Relaxed structures: amorphous Si39Sr39Ta22 oxynitride with 23% N

A learned potential made each cell by melting and quenching, and set its density. DFT then relaxed only the atoms.

A cell of the glass (N11O37Si12Sr12Ta7), relaxed in r2SCAN:
79
Lattice="10.6162 0 0 0 10.6162 0 0 0 10.6162" pbc="T T T"
Ta 8.88 2.457 0.366
O 3.788 3.639 0.454
O 5.311 8.1 0.52
Sr 0.049 5.214 0.726
O 7.091 2.243 0.793
O 2.391 5.607 0.907
Sr 7.778 7.751 1.021
Sr 4.81 1.342 1.34
Sr 3.107 7.872 1.567
O 2.867 10.45 1.85
O 9.617 3.087 2.054
O 5.242 5.235 2.14
Ta 3.328 4.472 2.459
O 10.479 6.726 2.534
O 9.118 9.113 2.533
O 1.409 3.842 2.691
N 0.493 1.182 3.069
Si 0.197 2.844 3.219
N 7.392 6.552 3.344
Si 10.102 8.088 3.259
N 4.069 2.98 3.435
Ta 1.788 10.517 3.364
Si 6.218 5.356 3.47
N 3.003 6.049 3.499
O 6.674 3.753 3.712
O 0.924 8.832 3.665
N 5.966 0.897 3.815
Sr 8.614 0.422 3.946
Si 5.575 2.571 4.108
O 4.345 8.417 4.059
Si 3.906 6.88 4.643
Sr 0.85 5.683 4.677
Si 7.78 7.451 4.723
N 10.471 3.343 4.785
O 9.452 7.684 4.768
Ta 5.432 9.91 4.793
O 2.747 0.234 4.904
N 5.272 5.819 4.915
N 7.054 9.014 4.952
O 5.495 2.695 5.763
Sr 2.897 2.469 5.906
O 2.945 7.269 5.931
O 9.659 1.089 6.195
Si 9.75 2.699 6.159
O 7.512 6.565 6.179
O 8.164 3.201 6.334
O 2.686 4.766 6.418
Si 6.025 5.862 6.43
O 4.837 10.454 6.516
Si 6.664 2.898 6.913
Sr 2.298 9.452 6.95
O 5.021 6.742 7.328
O 6.313 4.498 7.368
O 10.444 3.482 7.505
Ta 2.986 6.048 7.683
N 6.512 1.649 8.019
O 1.814 1.841 8.099
O 1.526 7.225 8.118
Sr 8.784 10.518 8.134
Sr 8.833 5.576 8.157
Ta 5.382 0.088 8.427
O 4.139 8.927 8.534
O 0.28 9.412 8.474
Si 1.028 3.14 8.661
N 1.978 4.566 8.95
O 6.653 9.422 9.001
Si 0.612 8.044 9.306
Ta 5.333 7.624 9.362
N 4.083 5.977 9.468
O 6.958 6.616 9.467
O 4.269 0.739 9.718
O 9.983 7.075 9.693
O 8.564 4.074 10.036
O 0.346 2.841 10.121
Sr 6.125 4.306 10.246
Si 3.037 4.862 10.229
Sr 1.363 0.409 10.272
O 9.308 0.787 10.311
O 1.491 8.501 10.562

A cell of the glass (N11O37Si12Sr12Ta7), relaxed in r2SCAN:
79
Lattice="10.6162 0 0 0 10.6162 0 0 0 10.6162" pbc="T T T"
O 2.868 1.073 0.238
Sr 3.136 8.952 0.439
O 3.052 4.624 0.509
N 0.826 7.832 0.84
O 4.646 6.708 0.996
O 9.512 5.165 1.135
O 0.407 1.148 1.298
O 8.062 2.468 1.369
O 8.963 7.97 1.49
Si 3.427 1.364 1.826
O 4.914 1.948 1.796
Sr 6.761 0.259 1.91
O 6.855 5.026 1.895
Si 2.61 4.369 2.116
Ta 10.528 6.873 2.198
Ta 8.621 3.935 2.337
O 1.255 5.248 2.332
N 2.336 2.641 2.403
O 3.28 10.535 2.512
Si 0.793 1.892 2.749
Ta 5.41 5.91 2.726
O 10.224 2.968 3.049
N 3.849 4.931 3.102
O 5.82 7.769 3.155
O 9.262 5.504 3.708
O 0.548 7.566 3.765
O 0.814 0.869 3.981
O 7.757 3.543 4.05
Sr 4.641 2.855 4.532
Si 6.538 8.288 4.528
N 7.055 9.889 4.474
O 6.031 5.37 4.59
Sr 2.6 9.988 4.797
Sr 1.13 5.441 5.044
O 7.722 7.259 5.026
Ta 7.919 5.245 5.055
O 4.702 0.481 5.349
Sr 9.501 1.5 5.35
Si 6.226 0.103 5.705
O 2.496 3.257 5.7
O 5.335 8.053 5.669
O 7.055 1.534 5.943
O 9.464 5.784 6.442
N 7.768 3.983 6.731
O 2.575 6.608 6.672
Sr 8.927 8.225 6.946
O 5.21 3.081 7.028
N 10.569 3.358 6.984
O 10.142 10.346 7.131
Si 6.746 2.65 7.152
Sr 4.638 5.355 7.194
Ta 1.747 2.762 7.314
Si 5.585 8.394 7.266
N 6.47 9.863 7.271
O 1.911 0.773 7.434
Si 9.297 4.419 7.39
O 1.506 8.713 7.724
O 4.063 8.591 7.814
Si 2.725 7.603 7.927
O 6.435 7.247 8.002
Si 0.875 10.218 8.008
O 2.744 3.876 8.38
N 7.001 1.885 8.671
O 9.198 4.639 8.98
Ta 6.832 0.022 9.106
O 9.506 7.634 9.271
N 2.941 6.8 9.413
O 0.937 2.409 9.614
O 5.187 5.063 9.634
Sr 4.616 2.68 9.733
N 0.717 10.279 9.733
Sr 9.16 2.216 9.883
Sr 0.857 5.216 9.904
Sr 7.505 6.117 10.115
N 8.347 10.189 10.196
O 5.429 10.484 10.291
Si 3.969 5.848 10.358
Si 1.248 1.098 10.488
Ta 9.88 8.823 10.584

A cell of the glass (N11O37Si12Sr12Ta7), relaxed in r2SCAN:
79
Lattice="10.6162 0 0 0 10.6162 0 0 0 10.6162" pbc="T T T"
Sr 3.483 10.058 0.021
Si 6.955 8.065 0.228
O 2.233 3.324 0.332
O 6.215 4.803 0.349
N 8.895 5.282 0.319
O 8.334 1.048 0.363
O 0.944 6.215 0.538
N 4.999 1.301 0.658
Si 2.373 7.026 0.724
Sr 10.105 10.078 0.714
O 8.422 8.36 0.825
Ta 6.62 0.164 0.959
O 6.13 7.22 1.501
O 3.45 6.106 1.584
O 2.083 8.422 1.658
Sr 8.776 3.074 1.849
O 4.627 3.734 1.881
Ta 5.374 5.552 1.965
Si 5.166 2.176 2.073
O 6.717 2.126 2.493
N 6.417 9.952 2.579
Sr 2.327 3.857 2.719
O 0.469 2.491 2.968
O 7.074 4.907 3.042
O 9.502 0.466 3.1
Sr 8.542 7.37 3.103
O 1.449 10.541 3.085
Si 1.552 8.914 3.154
O 4.111 1.761 3.262
O 0.178 8.198 3.509
Si 0.283 1.035 3.611
O 4.987 5.657 3.936
Sr 5.071 8.712 4.242
Sr 7.536 0.717 4.435
O 2.494 8.337 4.365
Si 6.244 4.664 4.465
Si 4.481 2.068 4.835
O 10.273 6.128 4.933
O 7.577 8.609 4.927
N 5.829 3.112 5.052
O 3.175 3.038 5.204
O 0.394 1.111 5.295
Ta 1.056 7.195 5.389
N 4.676 0.56 5.561
O 7.021 5.187 5.799
O 8.867 2.634 6.062
O 0.729 3.661 6.191
Si 10.425 2.328 6.292
N 2.182 5.988 6.285
Si 7.322 8.808 6.498
Ta 2.687 4.115 6.701
N 5.65 8.693 6.813
Sr 9.29 5.098 6.894
O 0.37 8.236 6.86
O 7.466 10.414 6.91
Ta 6.198 3.757 7.115
Ta 5.282 10.603 7.244
N 4.541 4.554 7.447
O 8.418 7.894 7.353
Sr 1.435 10.503 7.6
O 10.596 1.801 7.841
O 5.941 1.893 7.797
Si 9.845 8.162 8.103
N 2.554 2.862 8.19
Sr 4.712 7.089 8.343
O 3.747 10.322 8.263
Sr 8.326 1.299 8.561
N 7.349 4.363 8.556
O 10.164 6.761 8.898
O 10.018 9.529 8.877
O 0.15 4.299 9.337
Ta 1.268 2.665 9.521
O 6.963 6.861 9.678
Sr 4.497 3.242 9.835
O 1.288 0.821 10.023
Si 7.485 5.296 9.993
O 3.005 7.595 10.005
Si 10.325 5.661 10.155
N 6.1 9.389 10.257

A cell of the glass (N11O37Si12Sr12Ta7), relaxed in r2SCAN:
79
Lattice="10.6162 0 0 0 10.6162 0 0 0 10.6162" pbc="T T T"
O 3.444 6.397 0.093
O 0.164 7.869 0.34
N 6.179 5.128 0.479
Sr 1.198 5.5 0.475
N 9.744 1.195 0.585
N 6.662 0.892 0.67
O 6.244 8.755 0.783
Sr 3.554 2.292 1.583
Si 5.912 10.237 1.58
N 4.272 10.22 1.985
Sr 8.703 8.016 2.074
Sr 4.754 6.908 2.17
N 0.206 3.324 2.279
Ta 10.449 1.455 2.382
Sr 7.137 3.582 2.463
N 1.631 0.608 2.575
O 3.316 4.638 2.611
O 2.294 8.449 2.798
O 0.642 6.226 2.924
Si 2.921 10.067 3.006
O 6.89 10.136 3.025
O 9.569 10.18 3.232
O 8.626 1.8 3.338
O 6.799 6.071 3.284
Si 0.096 4.622 3.363
O 5.062 2.479 3.573
O 9.157 4.854 3.715
Si 8.186 0.266 3.766
Si 1.573 7.359 3.803
Si 2.873 4.794 4.132
O 1.315 4.232 4.417
O 2.829 6.438 4.408
O 3.293 10.236 4.593
O 8.473 7.591 4.652
Ta 7.788 5.91 4.878
O 6.713 3.909 5.016
Si 5.283 3.083 5.052
O 0.851 7.991 5.06
Sr 2.427 1.692 5.311
O 7.955 0.199 5.363
N 3.749 3.995 5.388
Sr 5.529 9.993 5.737
Sr 9.596 9.087 6.106
O 5.429 1.934 6.221
O 6.458 6.283 6.226
O 9.322 5.263 6.272
Sr 7.941 2.681 6.702
O 4.541 7.966 6.797
O 1.508 4.965 6.903
Si 3.058 4.244 7.027
Sr 2.198 7.446 7.041
Si 5.3 6.642 7.311
Si 10.487 4.952 7.365
N 2.825 2.708 7.653
N 4.075 5.437 7.776
O 10.041 3.433 7.865
O 8.381 8.312 8.129
O 0.545 8.853 8.301
O 6.814 4.041 8.545
O 6.042 9.86 8.528
N 10.531 6.051 8.654
O 0.674 1.253 8.772
Sr 5.279 1.771 8.913
N 6.058 6.779 8.889
Si 2.077 2.129 9.031
O 8.356 1.523 9.139
Ta 9.958 7.728 9.253
Ta 6.911 8.549 9.43
Ta 10.01 2.581 9.679
Ta 7.505 5.245 9.812
Ta 4.605 5.307 9.797
O 3.014 1.136 9.906
O 1.242 3.243 10.025
O 4.048 3.609 10.135
O 8.484 9.64 10.323
O 9.025 4.088 10.426
O 8.302 6.997 10.362
Sr 1.372 10.04 10.515
Si 8.175 0.616 10.557

A cell of the glass (N11O37Si12Sr12Ta7), relaxed in r2SCAN:
79
Lattice="10.6162 0 0 0 10.6162 0 0 0 10.6162" pbc="T T T"
Si 1.167 8.674 0
Sr 10.235 2.81 0.085
Sr 8.692 6.349 0.082
O 3.029 4.966 0.478
O 1.917 7.256 0.554
O 0.321 5.165 0.674
N 4.642 9.746 0.675
Ta 6.656 2.884 0.847
Ta 6.466 10.244 1.043
Sr 3.307 1.63 1.39
O 4.986 6.529 1.45
O 0.937 9.42 1.406
N 5.103 3.728 1.568
Si 4.174 5.143 1.727
O 5.89 1.197 2.012
O 1.04 2.197 1.961
N 8.166 3.099 1.984
Sr 3.171 8.564 2.493
O 7.424 9.496 2.506
O 8.741 5.815 2.649
Si 8.753 4.24 3.042
O 3.275 5.303 3.081
Sr 0.89 5.833 3.067
Sr 6.669 7.307 3.412
Sr 10.046 9.645 3.366
O 3.135 0.257 3.523
Si 0.567 2.377 3.467
O 10.297 3.825 3.492
O 10.149 1.28 4.044
Sr 6.78 1.79 4.088
O 1.075 7.942 4.346
O 7.82 4.072 4.448
O 4.507 7.917 4.378
O 1.838 2.533 4.516
Ta 3.287 1.1 5.151
O 4.612 2.399 5.193
Sr 3.645 4.648 5.337
O 7.562 6.405 5.717
Si 8.204 4.882 5.822
O 6.576 8.831 5.759
O 9.316 9.485 5.821
O 1.616 5.852 5.905
Si 1.399 7.493 5.863
O 4.367 10.374 6.011
O 7.485 0.718 6.082
O 9.754 4.779 6.053
Ta 4.611 8.397 6.139
Si 7.796 9.764 6.295
Sr 10.164 1.754 6.439
O 2.686 8.265 6.477
O 2.135 1.013 6.74
N 4.979 6.482 6.817
O 0.175 7.566 6.975
Si 6.575 6.147 7.09
N 7.209 4.506 7.189
O 1.064 3.418 7.475
Ta 0.566 5.12 7.553
Ta 9.936 8.968 8.043
N 7.964 9.4 8.006
Sr 6.379 1.392 8.086
O 0.214 10.6 8.161
O 8.696 2.475 8.254
O 7.066 6.922 8.498
Ta 2.077 0.599 8.616
Si 8.15 3.955 8.561
N 5.142 8.862 8.584
O 9.502 4.947 8.744
N 1.739 5.772 8.9
Si 6.783 8.543 8.91
O 4.029 0.673 9.022
Sr 4.305 6.444 9.396
N 2.386 9.445 9.588
N 10.35 8.299 9.731
Si 4.127 9.726 9.675
O 1.647 1.828 9.843
N 7.205 3.987 9.961
O 7.015 1.04 10.426
O 7.183 8.668 10.478
Si 1.648 5.709 10.555

A cell of the glass (N11O37Si12Sr12Ta7), relaxed in r2SCAN:
79
Lattice="10.6162 0 0 0 10.6162 0 0 0 10.6162" pbc="T T T"
Sr 6.897 1.027 0.075
Si 2.603 6.709 0.079
N 2.231 4.9 0.213
N 6.91 8.839 0.19
O 0.776 2.925 0.285
N 4.316 6.973 0.341
O 5.478 3.048 0.495
Sr 7.49 4.778 0.699
Ta 4.941 8.703 0.74
Si 10.056 10.438 1.021
O 3.083 2.362 1.28
O 8.895 0.887 1.382
Si 1.924 3.531 1.363
O 1.97 7.347 1.447
O 9.484 8.918 1.488
Si 7.901 8.434 1.563
O 0.813 0.137 1.8
Si 4.679 2.476 1.776
O 7.998 6.863 1.75
O 5.258 1.034 2.225
Sr 10.458 6.479 2.196
O 4.478 8.997 2.573
O 7.297 3.599 2.845
N 1.389 4.03 2.844
O 7.228 9.287 2.769
Sr 3.589 5.953 2.858
O 4.608 3.605 2.967
Sr 2.202 9.628 3.27
Sr 9.012 2.029 3.499
Ta 5.756 10.287 3.854
O 9.012 6.035 4.205
O 1.066 7.64 4.196
Ta 6.099 3.964 4.282
O 7.021 0.891 4.393
O 5.562 5.717 4.406
Si 1.487 3.812 4.508
O 4.115 0.222 4.798
O 2.136 5.332 5.014
Sr 8.48 8.509 4.978
O 6.123 8.97 5.127
N 2.272 2.509 5.296
N 0.016 3.683 5.423
O 7.778 3.705 5.412
Si 1.325 6.711 5.474
Ta 9.214 4.988 5.646
N 5.203 2.901 5.713
Ta 3.862 1.731 6.152
Sr 4.844 7.327 6.25
O 10.603 6.369 6.318
O 9.078 10.393 6.291
O 2.375 7.433 6.497
Sr 7.231 1.639 6.79
Ta 1.218 2.788 7.168
O 8.256 5.696 7.216
O 5.084 0.543 7.602
O 5.539 5.601 7.599
N 0.325 1.317 7.794
O 0.606 8.969 7.762
O 3.293 9.303 7.796
N 2.963 2.369 7.872
Si 2.037 8.239 7.946
Ta 9.696 10.443 8.073
Si 6.988 5.364 8.208
O 5.816 8.678 8.336
O 0.693 4.239 8.465
O 8.499 8.655 8.478
Si 4.648 9.888 8.506
O 8.236 0.767 8.744
Sr 10.06 6.839 8.69
O 7.054 3.961 8.962
Sr 4.346 4.085 9.126
N 2.006 7.175 9.21
Si 7.145 8.225 9.215
O 7.246 6.579 9.351
Sr 1.956 0.785 9.969
Si 0.696 4.38 10.082
O 10.4 10.272 10.057
N 4.323 10.078 10.164
O 10.048 5.238 10.591
